Relaxed point defects in La2MgNiO6 (R-3)

Each is one defect in a periodic cell, named by the atoms that it adds and removes. Nearby atoms may have rearranged, and its site needn't be the most stable one. Unless it was free, the lattice is the bulk crystal's, which may come from another functional.

Ni in place of one O atom (La16Mg8Ni9O47, charge +5, atomic moments summing to 2.8 μB), loosely relaxed in r2SCAN:
80
Lattice="-5.4746 3.1607 8.7827 -5.4746 -3.1607 -8.7827 0 -6.3215 8.7827" pbc="T T T"
La -5.453 -3.292 -5.441
O -6.848 -2.652 -3.344
O -4.246 -2.231 -3.266
O -5.21 -4.692 -3.234
Ni -5.462 -3.189 -2.201
La -5.457 -6.348 -1.174
O -6.661 -4.195 -1.118
O -4.031 -3.714 -1.139
O -5.722 -1.675 -1.127
La -8.21 -1.619 -1.088
La -2.718 -1.603 -1.119
Mg -8.211 -4.78 0.054
O -9.463 -0.914 0.938
La -5.44 -3.039 0.979
O -4.072 -0.96 1.044
O -4.321 -5.234 1.053
O -7.974 -3.054 1.112
O -2.484 -3.068 1.07
O -5.236 -7.891 1.219
O -6.871 -0.653 1.234
O -1.427 -0.669 1.274
O -7.055 -6 1.472
Ni -5.298 -6.35 2.125
Ni -8.216 -1.486 2.146
Ni -2.763 -1.623 2.197
O -4.1 -2.64 3.092
O -9.697 -2.24 3.104
O -3.899 -6.847 3.162
O -8.438 0.009 3.189
Ni -7.4 -6.276 3.297
La -2.642 -4.678 3.315
La -8.531 -4.159 3.295
O -3.023 -0.154 3.3
La -5.502 -0.098 3.336
O -6.97 -2.189 3.357
O -1.48 -2.249 3.359
O -5.894 -5.189 3.465
Mg -5.514 -3.205 4.392
Mg -0.099 -3.119 4.431
Mg -2.858 1.351 4.514
O -7.779 -6.289 5.166
O -2.529 -6.228 5.48
O -9.623 -4.079 5.511
O -4.14 -4.128 5.527
La -2.767 -1.653 5.549
O -5.215 -1.476 5.458
O -6.913 0.566 5.541
La -5.321 -6.345 5.641
O -1.518 -3.792 5.597
O -7.031 -3.674 5.578
La -8.194 -1.488 5.572
O -4.335 1.034 5.621
Ni -8.188 -4.732 6.521
Ni -2.731 -4.746 6.598
Ni -5.488 -0.009 6.595
O -9.417 -5.783 7.452
O -3.948 -5.726 7.616
O -6.799 -5.383 7.563
O -6.679 -1.03 7.618
O -4.039 -0.583 7.628
O -1.314 -5.355 7.65
O -8.45 -3.343 7.73
O -2.953 -3.273 7.724
La -5.454 -3.158 7.674
O -5.762 1.462 7.713
Mg -10.926 -6.321 8.758
Mg -5.49 -6.316 8.766
Mg -8.183 -1.589 8.791
La -2.838 -4.946 9.74
O -5.284 -4.598 9.817
La -5.537 0.076 9.762
La -8.113 -4.798 9.888
O -4.352 -2.072 9.892
O -6.922 -2.584 10.066
Ni -5.401 -3.13 10.966
O -3.662 -3.8 11.868
O -6.462 -4.162 12.107
O -5.57 -1.667 12.13
Mg -8.155 -4.724 13.144
La -5.525 -3.133 14.285

Ni in place of one La atom (La15Mg8Ni9O48, charge +1), loosely relaxed in r2SCAN:
80
Lattice="-5.4746 3.1607 8.7827 -5.4746 -3.1607 -8.7827 0 -6.3215 8.7827" pbc="T T T"
Ni -6.613 -3.143 -5.483
Mg -5.453 -6.237 -4.396
Mg -2.804 -1.622 -4.438
O -6.747 -2.743 -3.62
O -5.09 -4.803 -3.081
O -4.109 -2.261 -3.105
Ni -5.448 -3.204 -2.246
O -6.803 -4.084 -1.278
O -5.825 -1.612 -1.287
La -5.475 -6.322 -1.107
La -8.239 -1.562 -1.074
La -2.754 -1.601 -1.148
O -4.185 -3.648 -0.955
Mg -2.759 -4.734 0.012
Mg -5.451 -9.447 0.088
O -5.097 -7.697 0.941
O -4.07 -1.069 1.025
O -9.489 -1.036 0.996
O -6.906 -5.796 1.101
O -7.977 -3.142 1.129
La -5.537 -3.134 1.087
O -6.907 -0.715 1.128
O -4.303 -5.239 1.249
O -2.323 -3.047 1.167
O -1.41 -0.432 1.466
Ni -5.46 -6.375 2.165
Ni -8.168 -1.603 2.174
Ni -2.751 -1.6 2.195
O -6.69 -7.582 3.102
O -4.032 -6.846 3.246
O -9.384 -2.566 3.211
O -3.941 -2.602 3.174
O -8.201 -0.083 3.216
La -2.734 -4.804 3.295
La -8.24 -4.702 3.323
O -6.771 -2.198 3.263
La -5.615 0.027 3.311
O -2.977 -0.038 3.285
O -5.832 -4.95 3.355
O -1.332 -1.846 3.441
Mg -8.28 -7.811 4.433
Mg -5.487 -3.207 4.386
La -5.41 -6.403 5.436
O -9.622 -4.252 5.435
La -8.235 -1.544 5.412
O -7.835 -6.257 5.523
O -2.512 -6.264 5.509
O -4.151 -4.199 5.467
O -1.531 -3.775 5.539
O -5.211 -1.481 5.492
O -6.839 0.607 5.47
O -7.016 -3.709 5.586
La -2.795 -1.648 5.576
O -4.231 1 5.619
Ni -2.767 -4.752 6.574
Ni -8.219 -4.734 6.581
Ni -5.493 0.018 6.603
O -9.46 -5.744 7.55
O -3.984 -5.718 7.591
O -8.538 -3.219 7.646
O -3.055 -3.232 7.636
O -6.76 -0.962 7.565
O -1.383 -5.325 7.714
O -6.845 -5.239 7.744
La -5.581 -3.143 7.691
O -4.119 -0.555 7.718
O -5.792 1.522 7.722
Mg -5.481 -6.331 8.739
Mg -2.748 -1.59 8.774
La -2.809 -4.652 9.79
La -8.227 -4.817 9.891
O -6.923 -2.667 9.861
O -4.284 -2.223 9.907
La -5.353 0.033 9.885
O -5.225 -4.716 9.977
Ni -5.499 -3.139 10.977
O -5.779 -1.554 11.98
O -6.697 -4.071 12.054
O -4.08 -3.643 12.098
La -5.52 -3.146 14.282

Ni in place of one Mg atom (La16Mg7Ni9O48, charge +2), loosely relaxed in r2SCAN:
80
Lattice="-5.4746 3.1607 8.7827 -5.4746 -3.1607 -8.7827 0 -6.3215 8.7827" pbc="T T T"
La -5.468 -3.157 -5.495
Mg -2.738 -1.581 -4.394
O -5.218 -4.678 -3.261
O -6.911 -2.629 -3.27
O -4.289 -2.187 -3.263
Ni -5.474 -3.162 -2.203
La -5.462 -6.273 -1.103
O -6.664 -4.132 -1.135
O -4.04 -3.702 -1.131
La -8.184 -1.613 -1.1
O -5.725 -1.646 -1.135
La -2.779 -1.585 -1.106
Mg -5.474 -0.002 -0.002
O -5.137 -7.948 1.088
O -6.916 -5.8 1.125
O -4.314 -5.356 1.113
La -5.479 -3.169 1.065
O -7.95 -3.07 1.11
O -2.472 -3.094 1.13
O -9.783 -1.069 1.079
O -4.158 -1.065 1.111
O -7.037 -0.595 1.128
O -1.503 -0.477 1.085
Ni -5.489 -6.319 2.194
Ni -8.201 -1.572 2.194
Ni -2.733 -1.594 2.194
O -6.658 -7.307 3.247
O -4.045 -6.858 3.247
O -9.395 -2.552 3.243
O -1.29 -2.106 3.249
O -8.477 -0.065 3.248
O -2.987 -0.067 3.241
O -5.739 -4.824 3.256
La -2.718 -4.766 3.303
La -8.249 -4.737 3.297
O -3.902 -2.551 3.262
O -6.782 -2.1 3.255
La -5.461 0.037 3.299
Mg -5.475 -3.163 4.39
Mg -2.738 1.579 4.39
La -5.485 -6.365 5.482
O -7.958 -6.255 5.534
O -2.473 -6.259 5.529
O -9.656 -4.218 5.527
O -4.17 -4.225 5.528
O -7.046 -3.772 5.521
O -1.558 -3.773 5.531
La -8.235 -1.559 5.477
La -2.703 -1.584 5.482
O -5.211 -1.5 5.52
O -6.905 0.534 5.527
O -4.292 0.982 5.532
Ni -2.748 -4.753 6.586
Ni -8.216 -4.733 6.585
Ni -5.462 -0.006 6.584
O -9.452 -5.85 7.685
O -3.909 -5.729 7.655
O -6.792 -5.259 7.67
O -1.16 -5.255 7.692
O -2.996 -3.254 7.668
O -8.479 -3.235 7.652
La -5.466 -3.154 7.714
O -6.639 -0.972 7.662
O -4.034 -0.525 7.65
O -5.814 1.614 7.692
Mg -8.213 -1.582 8.78
Mg -2.738 -1.581 8.781
Ni -5.474 3.157 8.779
La -8.169 -4.739 9.882
O -5.226 -4.675 9.912
La -2.769 -4.712 9.875
O -6.911 -2.62 9.911
O -4.287 -2.189 9.916
La -5.487 -0.048 9.875
Ni -5.476 -3.161 10.981
O -6.662 -4.139 12.038
O -4.039 -3.696 12.045
O -5.734 -1.647 12.043
Mg -5.474 -0.001 13.173
La -5.477 -3.17 14.276

Ni in place of one Mg atom (La16Mg7Ni9O48, charge +1, atomic moments summing to 1 μB), loosely relaxed in r2SCAN:
80
Lattice="-5.4746 3.1607 8.7827 -5.4746 -3.1607 -8.7827 0 -6.3215 8.7827" pbc="T T T"
La -5.466 -3.151 -5.501
O -5.202 -4.675 -3.263
O -6.907 -2.632 -3.27
O -4.288 -2.172 -3.258
Ni -5.468 -3.16 -2.201
La -5.468 -6.302 -1.099
O -6.652 -4.144 -1.136
O -4.027 -3.684 -1.13
La -8.194 -1.597 -1.087
O -5.733 -1.647 -1.132
La -2.763 -1.57 -1.09
Mg -5.475 -0.002 -0.003
O -5.148 -7.935 1.084
O -6.917 -5.82 1.109
O -4.316 -5.348 1.114
La -5.476 -3.164 1.074
O -7.931 -3.1 1.13
O -2.46 -3.091 1.13
O -9.7 -1.09 1.118
O -4.164 -1.064 1.121
O -7.034 -0.598 1.128
O -1.516 -0.502 1.097
Ni -5.491 -6.324 2.187
Ni -8.201 -1.59 2.199
Ni -2.726 -1.586 2.196
O -6.658 -7.318 3.24
O -4.046 -6.856 3.248
O -5.754 -4.828 3.243
O -1.274 -2.09 3.247
La -8.238 -4.753 3.302
La -2.723 -4.759 3.302
O -9.373 -2.582 3.268
O -3.886 -2.56 3.271
O -6.745 -2.102 3.269
O -8.479 -0.077 3.265
O -3 -0.067 3.251
La -5.466 0.019 3.3
Mg -5.475 -3.162 4.389
Mg -8.212 1.579 4.389
Mg -2.738 1.579 4.389
O -7.951 -6.257 5.527
La -5.486 -6.344 5.478
O -2.471 -6.249 5.514
O -9.675 -4.234 5.53
O -4.206 -4.223 5.51
O -7.062 -3.764 5.508
O -1.577 -3.743 5.509
La -8.224 -1.565 5.477
La -2.711 -1.571 5.477
O -5.195 -1.496 5.534
O -6.903 0.532 5.531
O -4.291 0.995 5.539
Ni -8.223 -4.737 6.581
Ni -2.749 -4.735 6.578
Ni -5.458 -0.001 6.591
O -8.491 -3.234 7.648
O -3.018 -3.226 7.648
O -9.435 -5.824 7.679
O -3.915 -5.727 7.651
O -6.786 -5.261 7.657
O -1.249 -5.235 7.659
La -5.475 -3.161 7.703
O -6.633 -0.977 7.663
O -4.032 -0.506 7.668
O -5.801 1.608 7.696
Mg -8.212 -1.582 8.78
Mg -2.738 -1.582 8.78
Ni -5.474 3.159 8.78
La -8.187 -4.755 9.867
O -5.217 -4.677 9.908
La -2.755 -4.728 9.865
O -6.923 -2.64 9.908
O -4.298 -2.18 9.915
La -5.483 -0.023 9.876
Ni -5.481 -3.165 10.978
O -6.662 -4.154 12.035
O -4.042 -3.693 12.047
O -5.746 -1.651 12.042
Mg -5.475 -0.002 13.171
La -5.484 -3.173 14.279
